Relaxed structures from a DFT study of an adlayer of atomic C on Si-terminated tetragonal MoSi2(112)

They can include metastable forms and reference structures, such as a clean host or a free molecule. Learned potentials proposed many of the starting structures, and made any amorphous part.

A slab (CMo24Si60), relaxed in rev-vdW-DF2 with the first 48 atoms held:
85
Lattice="12.8556 0 0 -3.222 9.6417 0 0 0 22.5" pbc="T T F"
Si 3.178 3.18 6
Si 9.606 3.18 6
Si -0.039 6.394 6
Si 6.389 6.394 6
Si 3.172 9.608 6
Si 9.6 9.608 6
Si 5.609 2.397 6.673
Si 12.036 2.397 6.673
Si 2.392 5.611 6.673
Si 8.82 5.611 6.673
Si -0.825 8.825 6.673
Si 5.603 8.825 6.673
Mo 1.581 1.583 7.321
Mo 8.009 1.583 7.321
Mo 4.793 4.797 7.321
Mo 11.22 4.797 7.321
Mo 1.576 8.011 7.321
Mo 8.004 8.011 7.321
Si 3.982 0.769 7.968
Si 10.41 0.769 7.968
Si 0.765 3.983 7.968
Si 7.193 3.983 7.968
Si 3.977 7.197 7.968
Si 10.404 7.197 7.968
Si 3.196 3.199 8.641
Si 9.624 3.199 8.641
Si -0.02 6.413 8.641
Si 6.407 6.413 8.641
Si 3.191 9.627 8.641
Si 9.619 9.627 8.641
Mo 5.597 2.385 9.289
Mo 12.024 2.385 9.289
Mo 2.38 5.599 9.289
Mo 8.808 5.599 9.289
Mo -0.836 8.813 9.289
Mo 5.591 8.813 9.289
Si 1.57 1.571 9.937
Si 7.997 1.571 9.937
Si 4.781 4.785 9.937
Si 11.209 4.785 9.937
Si 1.564 7.999 9.937
Si 7.992 7.999 9.937
Si 4 0.787 10.609
Si 10.428 0.787 10.609
Si 0.784 4.001 10.609
Si 7.212 4.001 10.609
Si 3.995 7.215 10.609
Si 10.423 7.215 10.609
Mo 3.183 3.194 11.264
Mo 9.61 3.188 11.268
Mo -0.027 6.408 11.265
Mo 6.405 6.4 11.277
Mo 3.185 9.621 11.297
Mo 9.608 9.61 11.258
Si 12.041 2.394 11.841
Si 8.826 5.601 11.847
Si 5.613 2.398 11.855
Si 2.381 5.611 11.861
Si -0.817 8.822 11.851
Si 5.6 8.833 11.893
Si 8.039 8.009 12.637
Si 1.55 1.58 12.728
Si 8.031 1.594 12.695
Si 4.783 4.827 12.708
Si 11.212 4.794 12.724
Si 1.551 8.018 12.727
Mo 3.996 0.827 13.169
Mo 10.464 0.802 13.164
Mo 0.799 4.015 13.162
Mo 7.225 4.027 13.174
Mo -2.414 7.238 13.174
Mo 4.023 7.258 13.218
Si 6.256 0.1 13.929
Si 3.136 3.227 13.851
Si 9.592 3.182 13.866
Si -0.052 6.428 13.863
Si 6.417 6.416 13.882
Si 9.564 9.624 13.859
Si 12.003 2.528 14.314
Si 5.453 2.678 14.343
Si 8.87 5.661 14.329
Si -0.924 9.04 14.341
Si 2.348 5.713 14.36
Si 5.907 8.762 14.518
C 4.136 8.652 14.816

A slab (CMo24Si60), relaxed in rev-vdW-DF2 with the first 48 atoms held:
85
Lattice="12.8556 0 0 -3.222 9.6417 0 0 0 22.5" pbc="T T F"
Si 3.178 3.18 6
Si 9.606 3.18 6
Si -0.039 6.394 6
Si 6.389 6.394 6
Si 3.172 9.608 6
Si 9.6 9.608 6
Si 5.609 2.397 6.673
Si 12.036 2.397 6.673
Si 2.392 5.611 6.673
Si 8.82 5.611 6.673
Si -0.825 8.825 6.673
Si 5.603 8.825 6.673
Mo 1.581 1.583 7.321
Mo 8.009 1.583 7.321
Mo 4.793 4.797 7.321
Mo 11.22 4.797 7.321
Mo 1.576 8.011 7.321
Mo 8.004 8.011 7.321
Si 3.982 0.769 7.968
Si 10.41 0.769 7.968
Si 0.765 3.983 7.968
Si 7.193 3.983 7.968
Si 3.977 7.197 7.968
Si 10.404 7.197 7.968
Si 3.196 3.199 8.641
Si 9.624 3.199 8.641
Si -0.02 6.413 8.641
Si 6.407 6.413 8.641
Si 3.191 9.627 8.641
Si 9.619 9.627 8.641
Mo 5.597 2.385 9.289
Mo 12.024 2.385 9.289
Mo 2.38 5.599 9.289
Mo 8.808 5.599 9.289
Mo -0.836 8.813 9.289
Mo 5.591 8.813 9.289
Si 1.57 1.571 9.937
Si 7.997 1.571 9.937
Si 4.781 4.785 9.937
Si 11.209 4.785 9.937
Si 1.564 7.999 9.937
Si 7.992 7.999 9.937
Si 4 0.787 10.609
Si 10.428 0.787 10.609
Si 0.784 4.001 10.609
Si 7.212 4.001 10.609
Si 3.995 7.215 10.609
Si 10.423 7.215 10.609
Mo 9.602 3.178 11.236
Mo -0.022 6.411 11.246
Mo 3.185 3.19 11.257
Mo 6.408 6.403 11.27
Mo 3.182 9.616 11.255
Mo 9.606 9.62 11.264
Si 5.586 2.424 11.848
Si 2.41 5.618 11.847
Si -0.806 8.832 11.843
Si 5.61 8.822 11.85
Si 12.031 2.377 11.892
Si 8.808 5.599 11.891
Si 7.997 1.544 12.547
Si -1.572 4.856 12.523
Si 8.038 7.978 12.739
Si 1.548 1.602 12.789
Si 4.787 4.787 12.775
Si 1.567 8.016 12.786
Mo 4.018 0.811 13.161
Mo 10.437 0.823 13.198
Mo 0.793 4.044 13.154
Mo 7.245 4.008 13.194
Mo -2.39 7.224 13.157
Mo 4.02 7.234 13.166
Si 3.187 3.181 13.857
Si 6.44 6.313 13.887
Si -0.04 6.43 13.861
Si 3.214 9.559 13.865
Si 9.544 9.63 13.889
Si 9.191 2.762 14.221
Si 5.852 2.255 14.302
Si 2.394 5.692 14.306
Si 5.916 8.645 14.302
Si -0.93 9.021 14.288
Si 11.719 2.983 14.412
Si 9.405 5.298 14.417
C 10.261 3.837 15.22

A slab (C3Mo24Si60), relaxed in rev-vdW-DF2 with the first 48 atoms held:
87
Lattice="12.8556 0 0 -3.222 9.6417 0 0 0 22.5" pbc="T T F"
Si 3.178 3.18 6
Si 9.606 3.18 6
Si -0.039 6.394 6
Si 6.389 6.394 6
Si 3.172 9.608 6
Si 9.6 9.608 6
Si 5.609 2.397 6.673
Si 12.036 2.397 6.673
Si 2.392 5.611 6.673
Si 8.82 5.611 6.673
Si -0.825 8.825 6.673
Si 5.603 8.825 6.673
Mo 1.581 1.583 7.321
Mo 8.009 1.583 7.321
Mo 4.793 4.797 7.321
Mo 11.22 4.797 7.321
Mo 1.576 8.011 7.321
Mo 8.004 8.011 7.321
Si 3.982 0.769 7.968
Si 10.41 0.769 7.968
Si 0.765 3.983 7.968
Si 7.193 3.983 7.968
Si 3.977 7.197 7.968
Si 10.404 7.197 7.968
Si 3.196 3.199 8.641
Si 9.624 3.199 8.641
Si -0.02 6.413 8.641
Si 6.407 6.413 8.641
Si 3.191 9.627 8.641
Si 9.619 9.627 8.641
Mo 5.597 2.385 9.289
Mo 12.024 2.385 9.289
Mo 2.38 5.599 9.289
Mo 8.808 5.599 9.289
Mo -0.836 8.813 9.289
Mo 5.591 8.813 9.289
Si 1.57 1.571 9.937
Si 7.997 1.571 9.937
Si 4.781 4.785 9.937
Si 11.209 4.785 9.937
Si 1.564 7.999 9.937
Si 7.992 7.999 9.937
Si 4 0.787 10.609
Si 10.428 0.787 10.609
Si 0.784 4.001 10.609
Si 7.212 4.001 10.609
Si 3.995 7.215 10.609
Si 10.423 7.215 10.609
Mo 6.39 6.39 11.248
Mo 3.198 3.204 11.252
Mo 9.642 3.176 11.299
Mo -0.04 6.432 11.303
Mo 3.184 9.618 11.262
Mo 9.592 9.606 11.282
Si 5.624 2.407 11.843
Si 2.395 5.631 11.844
Si 5.576 8.814 11.848
Si -0.774 2.406 11.91
Si 8.83 5.571 11.87
Si -0.828 8.873 11.91
Si 7.94 7.964 12.615
Si 7.992 1.586 12.731
Si -1.584 4.79 12.688
Si 4.801 4.792 12.679
Si 1.562 8.057 12.678
Si 1.528 1.541 12.883
Mo 10.425 0.783 13.2
Mo 4.058 0.856 13.162
Mo 7.243 4.01 13.176
Mo 0.845 4.076 13.176
Mo 4.003 7.229 13.157
Mo 10.426 7.222 13.201
Si 3.205 3.194 13.822
Si 3.138 9.614 13.85
Si 9.623 3.26 13.909
Si -0.01 6.378 13.925
Si 6.336 6.42 13.855
Si 9.343 9.361 13.959
Si 5.604 2.558 14.334
Si 2.595 5.56 14.322
Si 5.492 8.97 14.346
Si 8.64 5.861 14.364
C 10.904 2.151 14.654
C -1.07 7.669 14.692
C 0.872 0.875 14.773
Si -0.131 2.455 14.809
Si -0.785 9.489 14.781

A slab (C3Mo24Si60), relaxed in rev-vdW-DF2 with the first 48 atoms held:
87
Lattice="12.8556 0 0 -3.222 9.6417 0 0 0 22.5" pbc="T T F"
Si 3.178 3.18 6
Si 9.606 3.18 6
Si -0.039 6.394 6
Si 6.389 6.394 6
Si 3.172 9.608 6
Si 9.6 9.608 6
Si 5.609 2.397 6.673
Si 12.036 2.397 6.673
Si 2.392 5.611 6.673
Si 8.82 5.611 6.673
Si -0.825 8.825 6.673
Si 5.603 8.825 6.673
Mo 1.581 1.583 7.321
Mo 8.009 1.583 7.321
Mo 4.793 4.797 7.321
Mo 11.22 4.797 7.321
Mo 1.576 8.011 7.321
Mo 8.004 8.011 7.321
Si 3.982 0.769 7.968
Si 10.41 0.769 7.968
Si 0.765 3.983 7.968
Si 7.193 3.983 7.968
Si 3.977 7.197 7.968
Si 10.404 7.197 7.968
Si 3.196 3.199 8.641
Si 9.624 3.199 8.641
Si -0.02 6.413 8.641
Si 6.407 6.413 8.641
Si 3.191 9.627 8.641
Si 9.619 9.627 8.641
Mo 5.597 2.385 9.289
Mo 12.024 2.385 9.289
Mo 2.38 5.599 9.289
Mo 8.808 5.599 9.289
Mo -0.836 8.813 9.289
Mo 5.591 8.813 9.289
Si 1.57 1.571 9.937
Si 7.997 1.571 9.937
Si 4.781 4.785 9.937
Si 11.209 4.785 9.937
Si 1.564 7.999 9.937
Si 7.992 7.999 9.937
Si 4 0.787 10.609
Si 10.428 0.787 10.609
Si 0.784 4.001 10.609
Si 7.212 4.001 10.609
Si 3.995 7.215 10.609
Si 10.423 7.215 10.609
Mo 3.193 3.193 11.254
Mo 9.629 3.178 11.3
Mo -0.037 6.412 11.285
Mo 6.409 6.388 11.268
Mo 3.184 9.62 11.294
Mo 9.586 9.616 11.254
Si 5.62 2.401 11.851
Si 12.048 2.396 11.918
Si 2.403 5.612 11.85
Si 8.848 5.591 11.852
Si -0.837 8.819 11.894
Si 5.567 8.825 11.893
Si 8.009 8.005 12.504
Si 1.592 1.646 12.561
Si 8.015 1.586 12.692
Si -1.578 4.782 12.676
Si 4.781 4.818 12.706
Si 1.523 8.024 12.752
Mo 3.995 0.846 13.159
Mo 10.429 0.769 13.212
Mo 0.835 4.018 13.157
Mo 7.248 4.025 13.202
Mo 4.025 7.246 13.202
Mo 10.419 7.254 13.218
Si 6.24 0.088 13.934
Si 3.13 3.233 13.859
Si 9.601 3.226 13.886
Si -0.139 6.385 13.921
Si 6.374 6.394 13.87
Si 9.245 9.28 14.191
Si 5.426 2.679 14.321
Si 2.233 5.845 14.31
Si 8.764 5.788 14.321
Si -1.138 9.497 14.45
Si 5.893 8.678 14.542
C 10.876 2.151 14.662
Si -0.151 2.362 14.792
C 4.118 8.641 14.821
C 0.651 0.746 15.179

A slab (C3Mo24Si60), relaxed in rev-vdW-DF2 with the first 48 atoms held:
87
Lattice="12.8556 0 0 -3.222 9.6417 0 0 0 22.5" pbc="T T F"
Si 3.178 3.18 6
Si 9.606 3.18 6
Si -0.039 6.394 6
Si 6.389 6.394 6
Si 3.172 9.608 6
Si 9.6 9.608 6
Si 5.609 2.397 6.673
Si 12.036 2.397 6.673
Si 2.392 5.611 6.673
Si 8.82 5.611 6.673
Si -0.825 8.825 6.673
Si 5.603 8.825 6.673
Mo 1.581 1.583 7.321
Mo 8.009 1.583 7.321
Mo 4.793 4.797 7.321
Mo 11.22 4.797 7.321
Mo 1.576 8.011 7.321
Mo 8.004 8.011 7.321
Si 3.982 0.769 7.968
Si 10.41 0.769 7.968
Si 0.765 3.983 7.968
Si 7.193 3.983 7.968
Si 3.977 7.197 7.968
Si 10.404 7.197 7.968
Si 3.196 3.199 8.641
Si 9.624 3.199 8.641
Si -0.02 6.413 8.641
Si 6.407 6.413 8.641
Si 3.191 9.627 8.641
Si 9.619 9.627 8.641
Mo 5.597 2.385 9.289
Mo 12.024 2.385 9.289
Mo 2.38 5.599 9.289
Mo 8.808 5.599 9.289
Mo -0.836 8.813 9.289
Mo 5.591 8.813 9.289
Si 1.57 1.571 9.937
Si 7.997 1.571 9.937
Si 4.781 4.785 9.937
Si 11.209 4.785 9.937
Si 1.564 7.999 9.937
Si 7.992 7.999 9.937
Si 4 0.787 10.609
Si 10.428 0.787 10.609
Si 0.784 4.001 10.609
Si 7.212 4.001 10.609
Si 3.995 7.215 10.609
Si 10.423 7.215 10.609
Mo 9.598 9.596 11.249
Mo 3.188 3.204 11.261
Mo 9.63 3.179 11.289
Mo -0.041 6.413 11.297
Mo 6.394 6.407 11.291
Mo 3.179 9.621 11.282
Si 5.601 2.404 11.861
Si 12.031 2.373 11.9
Si 2.383 5.631 11.852
Si 8.82 5.577 11.894
Si -0.842 8.843 11.92
Si 5.613 8.821 11.854
Si 1.627 1.597 12.568
Si 8.019 7.982 12.562
Si 7.997 1.607 12.682
Si -1.574 4.769 12.657
Si 4.774 4.795 12.693
Si 1.541 8.047 12.67
Mo 4.01 0.842 13.161
Mo 10.467 0.798 13.22
Mo 0.824 4.018 13.177
Mo 7.225 4.036 13.207
Mo 10.449 7.192 13.202
Mo 3.978 7.252 13.175
Si 9.609 3.14 13.895
Si 3.202 3.169 13.863
Si 0.04 6.353 13.91
Si 6.221 6.506 13.927
Si 3.076 9.611 13.886
Si 9.266 9.221 14.168
Si 2.571 5.522 14.331
Si 5.407 9.16 14.323
Si -0.187 2.061 14.446
Si 5.657 2.437 14.359
Si 9.097 5.452 14.513
C -1.053 7.617 14.681
C 7.332 5.447 14.816
Si -0.864 9.449 14.775
C 0.744 0.63 15.146

A slab (C6Mo24Si60), relaxed in rev-vdW-DF2 with the first 48 atoms held:
90
Lattice="12.8556 0 0 -3.222 9.6417 0 0 0 22.5" pbc="T T F"
Si 3.178 3.18 6
Si 9.606 3.18 6
Si -0.039 6.394 6
Si 6.389 6.394 6
Si 3.172 9.608 6
Si 9.6 9.608 6
Si 5.609 2.397 6.673
Si 12.036 2.397 6.673
Si 2.392 5.611 6.673
Si 8.82 5.611 6.673
Si -0.825 8.825 6.673
Si 5.603 8.825 6.673
Mo 1.581 1.583 7.321
Mo 8.009 1.583 7.321
Mo 4.793 4.797 7.321
Mo 11.22 4.797 7.321
Mo 1.576 8.011 7.321
Mo 8.004 8.011 7.321
Si 3.982 0.769 7.968
Si 10.41 0.769 7.968
Si 0.765 3.983 7.968
Si 7.193 3.983 7.968
Si 3.977 7.197 7.968
Si 10.404 7.197 7.968
Si 3.196 3.199 8.641
Si 9.624 3.199 8.641
Si -0.02 6.413 8.641
Si 6.407 6.413 8.641
Si 3.191 9.627 8.641
Si 9.619 9.627 8.641
Mo 5.597 2.385 9.289
Mo 12.024 2.385 9.289
Mo 2.38 5.599 9.289
Mo 8.808 5.599 9.289
Mo -0.836 8.813 9.289
Mo 5.591 8.813 9.289
Si 1.57 1.571 9.937
Si 7.997 1.571 9.937
Si 4.781 4.785 9.937
Si 11.209 4.785 9.937
Si 1.564 7.999 9.937
Si 7.992 7.999 9.937
Si 4 0.787 10.609
Si 10.428 0.787 10.609
Si 0.784 4.001 10.609
Si 7.212 4.001 10.609
Si 3.995 7.215 10.609
Si 10.423 7.215 10.609
Mo -0.04 6.393 11.191
Mo 6.383 6.399 11.238
Mo 3.189 3.181 11.31
Mo 9.632 3.198 11.3
Mo 3.198 9.623 11.293
Mo 9.626 9.618 11.278
Si 5.64 2.394 11.904
Si 12.033 2.401 11.898
Si 2.353 5.601 11.916
Si 8.758 5.614 11.896
Si -0.81 8.779 11.91
Si 5.582 8.816 11.896
Si 4.784 4.789 12.539
Si -1.616 4.866 12.501
Si 1.606 8.067 12.544
Si 1.637 1.57 12.631
Si 8.117 8.04 12.566
Si 8.074 1.582 12.674
Mo 4.041 0.786 13.229
Mo 0.767 3.999 13.237
Mo 7.224 4.033 13.164
Mo 4.02 7.226 13.214
Mo -2.409 7.25 13.229
Mo 10.478 0.762 13.255
Si 0.047 0.116 13.895
Si 3.189 9.55 13.942
Si 3.026 3.247 13.958
Si 9.49 3.666 14.111
Si 5.906 5.873 14.308
Si 1.967 6.209 14.388
Si 6.182 8.327 14.359
Si -0.65 2.38 14.501
Si 8.54 5.985 14.506
Si 6.064 2.264 14.588
C 10.352 5.365 14.615
C 4.253 2.191 14.742
C 10.418 2.228 14.68
Si -0.647 5.484 14.739
C -2.082 8.575 14.736
Si -0.257 8.601 14.697
C 0.404 6.935 15.077
C 7.115 6.955 15.2

A slab (C6Mo24Si60), relaxed in rev-vdW-DF2 with the first 48 atoms held:
90
Lattice="12.8556 0 0 -3.222 9.6417 0 0 0 22.5" pbc="T T F"
Si 3.178 3.18 6
Si 9.606 3.18 6
Si -0.039 6.394 6
Si 6.389 6.394 6
Si 3.172 9.608 6
Si 9.6 9.608 6
Si 5.609 2.397 6.673
Si 12.036 2.397 6.673
Si 2.392 5.611 6.673
Si 8.82 5.611 6.673
Si -0.825 8.825 6.673
Si 5.603 8.825 6.673
Mo 1.581 1.583 7.321
Mo 8.009 1.583 7.321
Mo 4.793 4.797 7.321
Mo 11.22 4.797 7.321
Mo 1.576 8.011 7.321
Mo 8.004 8.011 7.321
Si 3.982 0.769 7.968
Si 10.41 0.769 7.968
Si 0.765 3.983 7.968
Si 7.193 3.983 7.968
Si 3.977 7.197 7.968
Si 10.404 7.197 7.968
Si 3.196 3.199 8.641
Si 9.624 3.199 8.641
Si -0.02 6.413 8.641
Si 6.407 6.413 8.641
Si 3.191 9.627 8.641
Si 9.619 9.627 8.641
Mo 5.597 2.385 9.289
Mo 12.024 2.385 9.289
Mo 2.38 5.599 9.289
Mo 8.808 5.599 9.289
Mo -0.836 8.813 9.289
Mo 5.591 8.813 9.289
Si 1.57 1.571 9.937
Si 7.997 1.571 9.937
Si 4.781 4.785 9.937
Si 11.209 4.785 9.937
Si 1.564 7.999 9.937
Si 7.992 7.999 9.937
Si 4 0.787 10.609
Si 10.428 0.787 10.609
Si 0.784 4.001 10.609
Si 7.212 4.001 10.609
Si 3.995 7.215 10.609
Si 10.423 7.215 10.609
Mo -0.032 6.407 11.191
Mo -0.002 0.002 11.276
Mo 3.2 3.171 11.308
Mo 9.628 3.197 11.306
Mo 6.372 6.401 11.258
Mo 3.215 9.605 11.296
Si 5.635 2.379 11.91
Si 12.044 2.399 11.917
Si 2.313 5.58 11.901
Si 8.781 5.624 11.909
Si -0.84 8.796 11.889
Si 5.623 8.803 11.927
Si 4.772 4.808 12.547
Si -1.604 4.853 12.495
Si 1.61 1.555 12.643
Si 8.119 1.589 12.627
Si 8.078 8.043 12.565
Si 1.653 8.065 12.562
Mo 10.422 7.228 13.128
Mo 10.498 0.754 13.208
Mo 0.739 4.01 13.21
Mo 7.247 4.019 13.179
Mo 3.984 7.185 13.233
Mo 4.064 0.803 13.28
Si 6.587 0.06 13.907
Si -3.188 9.542 13.932
Si 2.923 3.236 13.954
Si 9.567 3.682 14.109
Si 6.011 5.987 14.235
Si -0.319 8.289 14.308
Si 1.944 6.097 14.387
Si 5.892 2.451 14.541
Si 8.569 6.061 14.503
Si -0.493 2.229 14.573
C 10.533 2.224 14.625
C 4.654 8.55 14.605
C 10.334 5.413 14.693
Si -0.686 5.511 14.729
C 4.135 2.238 14.793
Si 6.483 8.64 14.82
C 0.46 6.879 15.169
C 7.167 7.002 15.233

A slab (C6Mo24Si60), relaxed in rev-vdW-DF2 with the first 48 atoms held:
90
Lattice="12.8556 0 0 -3.222 9.6417 0 0 0 22.5" pbc="T T F"
Si 3.178 3.18 6
Si 9.606 3.18 6
Si -0.039 6.394 6
Si 6.389 6.394 6
Si 3.172 9.608 6
Si 9.6 9.608 6
Si 5.609 2.397 6.673
Si 12.036 2.397 6.673
Si 2.392 5.611 6.673
Si 8.82 5.611 6.673
Si -0.825 8.825 6.673
Si 5.603 8.825 6.673
Mo 1.581 1.583 7.321
Mo 8.009 1.583 7.321
Mo 4.793 4.797 7.321
Mo 11.22 4.797 7.321
Mo 1.576 8.011 7.321
Mo 8.004 8.011 7.321
Si 3.982 0.769 7.968
Si 10.41 0.769 7.968
Si 0.765 3.983 7.968
Si 7.193 3.983 7.968
Si 3.977 7.197 7.968
Si 10.404 7.197 7.968
Si 3.196 3.199 8.641
Si 9.624 3.199 8.641
Si -0.02 6.413 8.641
Si 6.407 6.413 8.641
Si 3.191 9.627 8.641
Si 9.619 9.627 8.641
Mo 5.597 2.385 9.289
Mo 12.024 2.385 9.289
Mo 2.38 5.599 9.289
Mo 8.808 5.599 9.289
Mo -0.836 8.813 9.289
Mo 5.591 8.813 9.289
Si 1.57 1.571 9.937
Si 7.997 1.571 9.937
Si 4.781 4.785 9.937
Si 11.209 4.785 9.937
Si 1.564 7.999 9.937
Si 7.992 7.999 9.937
Si 4 0.787 10.609
Si 10.428 0.787 10.609
Si 0.784 4.001 10.609
Si 7.212 4.001 10.609
Si 3.995 7.215 10.609
Si 10.423 7.215 10.609
Mo -0.027 6.401 11.218
Mo 6.4 6.406 11.206
Mo 3.2 3.181 11.312
Mo 9.636 3.18 11.3
Mo 3.193 9.639 11.257
Mo 9.624 9.63 11.272
Si -0.794 2.385 11.916
Si 5.62 2.374 11.898
Si 8.748 5.598 11.89
Si -0.816 8.793 11.911
Si 5.579 8.81 11.894
Si 2.322 5.629 11.978
Si 4.861 4.836 12.549
Si 11.232 4.832 12.505
Si 8.094 8.03 12.535
Si 1.674 8.024 12.579
Si 1.668 1.597 12.659
Si 8.083 1.562 12.683
Mo 4.008 7.229 13.144
Mo 0.766 4.034 13.244
Mo 7.246 3.966 13.191
Mo 10.415 7.207 13.155
Mo 4.038 0.721 13.274
Mo 10.489 0.779 13.283
Si 0.023 0.134 13.861
Si 3.295 9.541 13.856
Si 3.152 3.675 14.048
Si 9.517 3.7 14.139
Si 6.188 8.177 14.303
C 4.157 5.334 14.443
Si 5.891 2.26 14.467
Si -0.66 2.431 14.525
Si 8.532 6.03 14.452
C 4.066 2.209 14.636
C 10.361 5.403 14.588
Si -0.644 5.806 14.568
C 10.4 2.229 14.693
Si -0.419 8.258 14.671
C -2.192 8.58 14.717
Si 5.966 5.397 14.757
Si 2.403 6.005 14.882
C 7.03 6.824 15.208

A slab (C9Mo24Si60), relaxed in rev-vdW-DF2 with the first 48 atoms held:
93
Lattice="12.8556 0 0 -3.222 9.6417 0 0 0 22.5" pbc="T T F"
Si 3.178 3.18 6
Si 9.606 3.18 6
Si -0.039 6.394 6
Si 6.389 6.394 6
Si 3.172 9.608 6
Si 9.6 9.608 6
Si 5.609 2.397 6.673
Si 12.036 2.397 6.673
Si 2.392 5.611 6.673
Si 8.82 5.611 6.673
Si -0.825 8.825 6.673
Si 5.603 8.825 6.673
Mo 1.581 1.583 7.321
Mo 8.009 1.583 7.321
Mo 4.793 4.797 7.321
Mo 11.22 4.797 7.321
Mo 1.576 8.011 7.321
Mo 8.004 8.011 7.321
Si 3.982 0.769 7.968
Si 10.41 0.769 7.968
Si 0.765 3.983 7.968
Si 7.193 3.983 7.968
Si 3.977 7.197 7.968
Si 10.404 7.197 7.968
Si 3.196 3.199 8.641
Si 9.624 3.199 8.641
Si -0.02 6.413 8.641
Si 6.407 6.413 8.641
Si 3.191 9.627 8.641
Si 9.619 9.627 8.641
Mo 5.597 2.385 9.289
Mo 12.024 2.385 9.289
Mo 2.38 5.599 9.289
Mo 8.808 5.599 9.289
Mo -0.836 8.813 9.289
Mo 5.591 8.813 9.289
Si 1.57 1.571 9.937
Si 7.997 1.571 9.937
Si 4.781 4.785 9.937
Si 11.209 4.785 9.937
Si 1.564 7.999 9.937
Si 7.992 7.999 9.937
Si 4 0.787 10.609
Si 10.428 0.787 10.609
Si 0.784 4.001 10.609
Si 7.212 4.001 10.609
Si 3.995 7.215 10.609
Si 10.423 7.215 10.609
Mo 3.177 3.183 11.244
Mo 9.617 3.196 11.187
Mo 9.62 9.59 11.218
Mo 6.41 0.002 11.337
Mo -0.012 6.419 11.293
Mo 6.438 6.421 11.315
Si -0.87 8.822 11.849
Si 12.001 2.312 11.903
Si 5.553 2.432 11.873
Si 8.863 5.579 11.935
Si 5.596 8.845 11.931
Si 2.407 5.565 11.961
Si 1.552 1.607 12.487
Si 8.109 1.65 12.526
Si 8.076 8.03 12.536
Si 4.902 4.842 12.623
Si -1.581 4.85 12.56
Si 1.718 7.946 12.611
Mo 4.006 0.804 13.217
Mo 10.43 0.777 13.182
Mo 0.8 3.918 13.23
Mo 7.262 4.005 13.232
Mo 4.083 7.176 13.233
Mo -2.369 7.189 13.296
Si 6.386 0.447 13.967
Si -0.029 6.567 14.063
Si 6.409 6.834 14.126
C 0.692 8.39 14.113
Si 2.761 2.771 14.233
Si 11.429 2.942 14.261
C 7.123 2.177 14.489
Si 5.314 2.826 14.478
Si 8.937 9.19 14.517
C 7.431 5.411 14.619
C 4.246 8.726 14.569
C 1.225 5.329 14.654
Si 9.287 5.38 14.681
C 7.232 8.498 14.706
Si 3.09 5.407 14.76
Si -0.704 9.368 14.816
Si 8.944 2.119 14.944
C -2.294 8.564 14.907
C 9.898 3.691 15.029
C 3.922 3.805 15.194
Si 5.782 9.425 15.364

A slab (C9Mo24Si60), relaxed in rev-vdW-DF2 with the first 48 atoms held:
93
Lattice="12.8556 0 0 -3.222 9.6417 0 0 0 22.5" pbc="T T F"
Si 3.178 3.18 6
Si 9.606 3.18 6
Si -0.039 6.394 6
Si 6.389 6.394 6
Si 3.172 9.608 6
Si 9.6 9.608 6
Si 5.609 2.397 6.673
Si 12.036 2.397 6.673
Si 2.392 5.611 6.673
Si 8.82 5.611 6.673
Si -0.825 8.825 6.673
Si 5.603 8.825 6.673
Mo 1.581 1.583 7.321
Mo 8.009 1.583 7.321
Mo 4.793 4.797 7.321
Mo 11.22 4.797 7.321
Mo 1.576 8.011 7.321
Mo 8.004 8.011 7.321
Si 3.982 0.769 7.968
Si 10.41 0.769 7.968
Si 0.765 3.983 7.968
Si 7.193 3.983 7.968
Si 3.977 7.197 7.968
Si 10.404 7.197 7.968
Si 3.196 3.199 8.641
Si 9.624 3.199 8.641
Si -0.02 6.413 8.641
Si 6.407 6.413 8.641
Si 3.191 9.627 8.641
Si 9.619 9.627 8.641
Mo 5.597 2.385 9.289
Mo 12.024 2.385 9.289
Mo 2.38 5.599 9.289
Mo 8.808 5.599 9.289
Mo -0.836 8.813 9.289
Mo 5.591 8.813 9.289
Si 1.57 1.571 9.937
Si 7.997 1.571 9.937
Si 4.781 4.785 9.937
Si 11.209 4.785 9.937
Si 1.564 7.999 9.937
Si 7.992 7.999 9.937
Si 4 0.787 10.609
Si 10.428 0.787 10.609
Si 0.784 4.001 10.609
Si 7.212 4.001 10.609
Si 3.995 7.215 10.609
Si 10.423 7.215 10.609
Mo -0.027 6.403 11.207
Mo 3.218 3.207 11.325
Mo 9.637 3.19 11.303
Mo 6.403 6.401 11.266
Mo 3.186 9.636 11.271
Mo 9.631 9.601 11.297
Si 5.51 9.001 11.778
Si 5.634 2.394 11.922
Si 12.034 2.364 11.921
Si 2.354 5.607 11.889
Si 8.77 5.562 11.883
Si -0.802 8.786 11.91
Si -1.574 4.856 12.545
Si 1.651 8.021 12.549
Si 1.677 1.583 12.633
Si 8.176 7.932 12.583
Si 8.105 1.603 12.709
Si 4.865 4.802 12.719
C 6.391 8.018 13.083
Mo 10.481 0.684 13.219
Mo 4.057 0.75 13.227
Mo 0.807 3.987 13.194
Mo 4.05 7.245 13.186
Mo 10.387 7.215 13.245
Mo 7.288 3.994 13.273
Si 0.149 0.059 13.932
Si 6.315 0.134 13.953
Si 9.668 3.545 13.997
Si 3.059 3.673 14.144
Si 2.108 6.061 14.404
Si -0.556 2.31 14.533
C 10.537 5.234 14.542
Si 5.785 2.399 14.607
C 3.972 5.392 14.579
Si 8.751 5.881 14.574
C -1.839 8.522 14.647
C 10.52 2.134 14.699
C 3.993 2.238 14.676
Si -0.475 5.442 14.755
Si -0.01 8.492 14.766
C 4.045 8.575 14.804
C 7.126 5.2 14.973
Si 5.843 8.356 14.973
C 0.624 6.832 15.236
Si 5.563 6.027 15.342
